Relaxed structures from a DFT study of CF3C(O)2CHC(O)CF(O)O adsorbed on Cu(111)

They can include metastable forms and reference structures, such as a clean host or a free molecule. Learned potentials proposed many of the starting structures, and made any amorphous part.

A slab (C5Cu100F4HO5), relaxed in rev-vdW-DF2 with the first 50 atoms held:
115
Lattice="12.7551 0 0 -6.3776 11.0463 0 0 0 22.5" pbc="T T F"
Cu 1.275 0.736 6
Cu 3.826 0.736 6
Cu 6.378 0.736 6
Cu 8.929 0.736 6
Cu 11.48 0.736 6
Cu 0 2.946 6
Cu 2.551 2.946 6
Cu 5.102 2.946 6
Cu 7.653 2.946 6
Cu 10.204 2.946 6
Cu -1.276 5.155 6
Cu 1.275 5.155 6
Cu 3.826 5.155 6
Cu 6.378 5.155 6
Cu 8.929 5.155 6
Cu -2.551 7.364 6
Cu 0 7.364 6
Cu 2.551 7.364 6
Cu 5.102 7.364 6
Cu 7.653 7.364 6
Cu -3.827 9.573 6
Cu -1.276 9.573 6
Cu 1.275 9.573 6
Cu 3.826 9.573 6
Cu 6.378 9.573 6
Cu 0 0 8.083
Cu 2.551 0 8.083
Cu 5.102 0 8.083
Cu 7.653 0 8.083
Cu 10.204 0 8.083
Cu -1.276 2.209 8.083
Cu 1.276 2.209 8.083
Cu 3.826 2.209 8.083
Cu 6.378 2.209 8.083
Cu 8.929 2.209 8.083
Cu -2.551 4.418 8.083
Cu 0 4.418 8.083
Cu 2.551 4.418 8.083
Cu 5.102 4.418 8.083
Cu 7.653 4.418 8.083
Cu -3.827 6.628 8.083
Cu -1.276 6.628 8.083
Cu 1.275 6.628 8.083
Cu 3.826 6.628 8.083
Cu 6.378 6.628 8.083
Cu -5.102 8.837 8.083
Cu -2.551 8.837 8.083
Cu 0 8.837 8.083
Cu 2.551 8.837 8.083
Cu 5.102 8.837 8.083
Cu 2.546 1.473 10.133
Cu 7.602 1.492 10.095
Cu 10.255 1.493 10.109
Cu 1.277 3.686 10.134
Cu 3.823 3.687 10.136
Cu -2.547 5.889 10.147
Cu 0.006 5.895 10.139
Cu 7.654 5.886 10.142
Cu -3.829 8.102 10.146
Cu -1.272 8.101 10.14
Cu -2.563 10.312 10.139
Cu 2.54 10.294 10.088
Cu -0.001 1.47 10.171
Cu 5.104 1.457 10.18
Cu -1.287 3.684 10.185
Cu 6.387 3.665 10.168
Cu 8.93 3.657 10.193
Cu 2.554 5.912 10.168
Cu 5.1 5.899 10.158
Cu 1.298 8.113 10.223
Cu 3.836 8.096 10.175
Cu 6.365 8.099 10.183
Cu -5.138 10.293 10.188
Cu 0.006 10.313 10.186
Cu 5.088 10.319 10.199
Cu 8.936 0.77 11.918
Cu 1.315 0.748 12.203
Cu 3.801 0.729 12.208
Cu 2.545 2.946 12.206
Cu 5.065 2.946 12.213
Cu 0.039 2.982 12.21
Cu 3.829 5.096 12.205
Cu 6.41 5.115 12.184
Cu -1.269 5.167 12.215
Cu 1.266 5.152 12.194
Cu 8.948 5.165 12.202
Cu 7.706 7.332 12.192
Cu -2.545 7.358 12.215
Cu -0.024 7.356 12.205
Cu -3.832 9.566 12.207
Cu -1.331 9.551 12.188
Cu 3.699 9.615 12.159
Cu 6.293 0.77 12.309
Cu 11.561 0.799 12.283
Cu 7.593 2.966 12.3
Cu 10.263 2.975 12.319
Cu 2.517 7.345 12.32
Cu 5.174 7.257 12.259
Cu 1.208 9.577 12.312
Cu 6.381 9.608 12.301
O 8.84 1.98 13.605
O 7.53 0.085 13.754
O 3.782 7.235 13.845
O 5.607 8.626 13.796
O 11.075 0.49 14.187
C 8.616 0.773 14.274
C 3.36 9.53 14.288
C 3.572 10.93 14.259
C 4.365 8.404 14.42
H 2.356 9.223 14.593
F 8.354 1.062 15.605
C 4.664 8.067 15.912
F 5.496 7.011 16.019
F 5.24 9.121 16.529
F 3.521 7.77 16.572

A slab (C5Cu100F4HO5), relaxed in rev-vdW-DF2 with the first 50 atoms held:
115
Lattice="12.7551 0 0 -6.3776 11.0463 0 0 0 22.5" pbc="T T F"
Cu 1.275 0.736 6
Cu 3.826 0.736 6
Cu 6.378 0.736 6
Cu 8.929 0.736 6
Cu 11.48 0.736 6
Cu 0 2.946 6
Cu 2.551 2.946 6
Cu 5.102 2.946 6
Cu 7.653 2.946 6
Cu 10.204 2.946 6
Cu -1.276 5.155 6
Cu 1.275 5.155 6
Cu 3.826 5.155 6
Cu 6.378 5.155 6
Cu 8.929 5.155 6
Cu -2.551 7.364 6
Cu 0 7.364 6
Cu 2.551 7.364 6
Cu 5.102 7.364 6
Cu 7.653 7.364 6
Cu -3.827 9.573 6
Cu -1.276 9.573 6
Cu 1.275 9.573 6
Cu 3.826 9.573 6
Cu 6.378 9.573 6
Cu 0 0 8.083
Cu 2.551 0 8.083
Cu 5.102 0 8.083
Cu 7.653 0 8.083
Cu 10.204 0 8.083
Cu -1.276 2.209 8.083
Cu 1.276 2.209 8.083
Cu 3.826 2.209 8.083
Cu 6.378 2.209 8.083
Cu 8.929 2.209 8.083
Cu -2.551 4.418 8.083
Cu 0 4.418 8.083
Cu 2.551 4.418 8.083
Cu 5.102 4.418 8.083
Cu 7.653 4.418 8.083
Cu -3.827 6.628 8.083
Cu -1.276 6.628 8.083
Cu 1.275 6.628 8.083
Cu 3.826 6.628 8.083
Cu 6.378 6.628 8.083
Cu -5.102 8.837 8.083
Cu -2.551 8.837 8.083
Cu 0 8.837 8.083
Cu 2.551 8.837 8.083
Cu 5.102 8.837 8.083
Cu 0.006 1.493 10.134
Cu 10.2 1.48 10.13
Cu -1.283 3.685 10.142
Cu 3.828 3.676 10.145
Cu 6.372 3.676 10.147
Cu 8.921 3.678 10.139
Cu 0.004 5.864 10.141
Cu 5.099 5.891 10.146
Cu 7.649 5.89 10.144
Cu -1.281 8.074 10.103
Cu 3.828 8.098 10.146
Cu 6.38 8.113 10.136
Cu -2.578 10.336 10.128
Cu 5.098 10.327 10.124
Cu 5.097 1.44 10.223
Cu 2.575 1.472 10.197
Cu 7.625 1.463 10.175
Cu 1.278 3.716 10.193
Cu -2.561 5.915 10.185
Cu 2.542 5.898 10.184
Cu -3.824 8.112 10.167
Cu 1.275 8.106 10.184
Cu -5.103 10.323 10.154
Cu 0.029 10.304 10.169
Cu 2.541 10.301 10.164
Cu -1.288 9.55 12.013
Cu -0.127 7.31 12.115
Cu 1.223 0.794 12.209
Cu 8.969 0.77 12.176
Cu 11.479 0.77 12.206
Cu 10.184 2.943 12.21
Cu -0.021 2.965 12.211
Cu 2.538 2.989 12.215
Cu 5.108 2.967 12.211
Cu 7.647 2.95 12.203
Cu -1.346 5.099 12.201
Cu 3.862 5.139 12.205
Cu 6.38 5.143 12.217
Cu 8.893 5.138 12.213
Cu 2.673 7.343 12.217
Cu 7.61 7.344 12.186
Cu 5.144 7.36 12.195
Cu -3.975 9.634 12.228
Cu 3.896 9.623 12.177
Cu 6.344 9.592 12.188
Cu 6.372 0.756 12.331
Cu -2.623 7.306 12.319
Cu 1.351 9.549 12.306
Cu 3.78 0.789 12.377
Cu 1.288 5.159 12.372
O -2.589 9.055 13.478
O 0.562 6.47 13.754
O 2.056 8.277 13.816
O 0.3 10.462 13.808
O 4.095 0.202 14.201
C 1.093 7.57 14.527
C -0.484 9.609 14.485
C -1.998 10.005 14.502
C -0.117 8.381 14.939
F 2.806 6.1 15.359
H -0.868 7.819 15.495
F -2.571 9.616 15.702
C 1.806 6.929 15.755
F 0.944 6.202 16.499
F 2.347 7.876 16.547

A slab (C5Cu100F4HO5), relaxed in rev-vdW-DF2 with the first 50 atoms held:
115
Lattice="12.7551 0 0 -6.3776 11.0463 0 0 0 22.5" pbc="T T F"
Cu 1.275 0.736 6
Cu 3.826 0.736 6
Cu 6.378 0.736 6
Cu 8.929 0.736 6
Cu 11.48 0.736 6
Cu 0 2.946 6
Cu 2.551 2.946 6
Cu 5.102 2.946 6
Cu 7.653 2.946 6
Cu 10.204 2.946 6
Cu -1.276 5.155 6
Cu 1.275 5.155 6
Cu 3.826 5.155 6
Cu 6.378 5.155 6
Cu 8.929 5.155 6
Cu -2.551 7.364 6
Cu 0 7.364 6
Cu 2.551 7.364 6
Cu 5.102 7.364 6
Cu 7.653 7.364 6
Cu -3.827 9.573 6
Cu -1.276 9.573 6
Cu 1.275 9.573 6
Cu 3.826 9.573 6
Cu 6.378 9.573 6
Cu 0 0 8.083
Cu 2.551 0 8.083
Cu 5.102 0 8.083
Cu 7.653 0 8.083
Cu 10.204 0 8.083
Cu -1.276 2.209 8.083
Cu 1.276 2.209 8.083
Cu 3.826 2.209 8.083
Cu 6.378 2.209 8.083
Cu 8.929 2.209 8.083
Cu -2.551 4.418 8.083
Cu 0 4.418 8.083
Cu 2.551 4.418 8.083
Cu 5.102 4.418 8.083
Cu 7.653 4.418 8.083
Cu -3.827 6.628 8.083
Cu -1.276 6.628 8.083
Cu 1.275 6.628 8.083
Cu 3.826 6.628 8.083
Cu 6.378 6.628 8.083
Cu -5.102 8.837 8.083
Cu -2.551 8.837 8.083
Cu 0 8.837 8.083
Cu 2.551 8.837 8.083
Cu 5.102 8.837 8.083
Cu 0.014 1.477 10.149
Cu 10.208 1.476 10.14
Cu -1.28 3.69 10.14
Cu 1.269 3.685 10.143
Cu 3.818 3.712 10.136
Cu 6.379 3.661 10.136
Cu -0.012 5.895 10.136
Cu 5.082 5.91 10.121
Cu -1.291 8.1 10.133
Cu 1.265 8.094 10.132
Cu -5.088 10.318 10.146
Cu 2.544 10.303 10.132
Cu 5.115 10.311 10.149
Cu 2.591 1.477 10.188
Cu 5.117 1.454 10.161
Cu 7.657 1.466 10.165
Cu 8.9 3.679 10.201
Cu -2.575 5.881 10.175
Cu 2.552 5.893 10.171
Cu 7.666 5.911 10.156
Cu -3.856 8.095 10.205
Cu 3.834 8.106 10.154
Cu 6.394 8.092 10.196
Cu -2.543 10.338 10.191
Cu -0.002 10.307 10.155
Cu 6.316 5.163 12.036
Cu 4.997 2.982 12.103
Cu 6.421 0.59 12.228
Cu 9.017 0.686 12.177
Cu 11.516 0.747 12.217
Cu 1.296 0.757 12.213
Cu 10.249 2.928 12.184
Cu -0.01 2.956 12.214
Cu 2.471 2.984 12.2
Cu -1.272 5.155 12.209
Cu 1.242 5.172 12.212
Cu -2.528 7.379 12.21
Cu -0.011 7.356 12.205
Cu 2.507 7.385 12.195
Cu 5.066 7.5 12.233
Cu -1.27 9.53 12.209
Cu 1.301 9.525 12.197
Cu -3.805 9.613 12.217
Cu 3.834 9.6 12.198
Cu 6.403 9.633 12.204
Cu 7.669 2.789 12.278
Cu 3.749 5.174 12.307
Cu 8.981 5.215 12.286
Cu 3.863 0.717 12.396
Cu 7.683 7.428 12.419
O 5.182 6.056 13.54
O 7.677 4.32 13.556
O 6.909 1.621 13.824
O 4.608 2.07 13.784
O 7.229 6.904 14.239
C 6.711 4.521 14.482
C 6.303 6.023 14.541
C 5.829 2.108 14.553
C 5.954 3.544 15.033
F -0.999 10.917 15.316
H 5.18 3.861 15.733
C 5.616 1.135 15.752
F 5.703 6.296 15.758
F 6.706 1.099 16.544
F 4.561 1.508 16.509

A slab (C5Cu100F4HO5), relaxed in rev-vdW-DF2 with the first 50 atoms held:
115
Lattice="12.7551 0 0 -6.3776 11.0463 0 0 0 22.5" pbc="T T F"
Cu 1.275 0.736 6
Cu 3.826 0.736 6
Cu 6.378 0.736 6
Cu 8.929 0.736 6
Cu 11.48 0.736 6
Cu 0 2.946 6
Cu 2.551 2.946 6
Cu 5.102 2.946 6
Cu 7.653 2.946 6
Cu 10.204 2.946 6
Cu -1.276 5.155 6
Cu 1.275 5.155 6
Cu 3.826 5.155 6
Cu 6.378 5.155 6
Cu 8.929 5.155 6
Cu -2.551 7.364 6
Cu 0 7.364 6
Cu 2.551 7.364 6
Cu 5.102 7.364 6
Cu 7.653 7.364 6
Cu -3.827 9.573 6
Cu -1.276 9.573 6
Cu 1.275 9.573 6
Cu 3.826 9.573 6
Cu 6.378 9.573 6
Cu 0 0 8.083
Cu 2.551 0 8.083
Cu 5.102 0 8.083
Cu 7.653 0 8.083
Cu 10.204 0 8.083
Cu -1.276 2.209 8.083
Cu 1.276 2.209 8.083
Cu 3.826 2.209 8.083
Cu 6.378 2.209 8.083
Cu 8.929 2.209 8.083
Cu -2.551 4.418 8.083
Cu 0 4.418 8.083
Cu 2.551 4.418 8.083
Cu 5.102 4.418 8.083
Cu 7.653 4.418 8.083
Cu -3.827 6.628 8.083
Cu -1.276 6.628 8.083
Cu 1.275 6.628 8.083
Cu 3.826 6.628 8.083
Cu 6.378 6.628 8.083
Cu -5.102 8.837 8.083
Cu -2.551 8.837 8.083
Cu 0 8.837 8.083
Cu 2.551 8.837 8.083
Cu 5.102 8.837 8.083
Cu 0.004 1.466 10.127
Cu 2.557 1.48 10.132
Cu -1.275 3.674 10.132
Cu -2.563 5.892 10.137
Cu 2.536 5.873 10.133
Cu 7.637 5.892 10.147
Cu -3.83 8.103 10.141
Cu 3.853 8.146 10.106
Cu 6.378 8.104 10.149
Cu -5.094 10.315 10.135
Cu -2.539 10.309 10.149
Cu 5.12 1.47 10.17
Cu 7.653 1.463 10.177
Cu 10.188 1.462 10.151
Cu 1.273 3.688 10.158
Cu 3.814 3.713 10.187
Cu 6.37 3.681 10.151
Cu 8.917 3.676 10.151
Cu -0.002 5.886 10.156
Cu 5.062 5.898 10.188
Cu -1.255 8.082 10.188
Cu 1.257 8.117 10.151
Cu 0.009 10.307 10.197
Cu 2.536 10.3 10.244
Cu 5.096 10.316 10.16
Cu 2.624 7.435 12.002
Cu 1.28 0.735 12.204
Cu 3.788 0.735 12.197
Cu 8.995 0.835 12.234
Cu 11.529 0.766 12.193
Cu -0.024 2.906 12.189
Cu 2.539 2.908 12.212
Cu 5.068 2.981 12.212
Cu 7.626 2.993 12.215
Cu 10.207 2.983 12.187
Cu 1.218 5.025 12.23
Cu -1.366 5.114 12.17
Cu 6.355 5.165 12.214
Cu 8.888 5.162 12.213
Cu -2.604 7.342 12.208
Cu 5.17 7.396 12.209
Cu 7.654 7.363 12.214
Cu -1.368 9.528 12.215
Cu -3.838 9.571 12.213
Cu 6.437 9.588 12.197
Cu 6.312 0.81 12.27
Cu -0.089 7.266 12.296
Cu 1.154 9.411 12.342
Cu 3.942 9.634 12.269
Cu 3.767 5.139 12.373
O 3.106 6.578 13.692
O 0.797 6.147 13.772
O 0.417 10.713 13.753
O 8.77 0.819 14.118
O 3.631 9.415 14.187
C 1.893 6.819 14.37
C 1.514 8.299 14.396
C 2.364 9.429 14.382
C 1.63 10.85 14.5
H 0.512 8.472 14.799
F 2.302 4.908 15.758
C 2.045 6.235 15.806
F 1.254 11.003 15.834
F 0.916 6.417 16.526
F 3.06 6.834 16.462
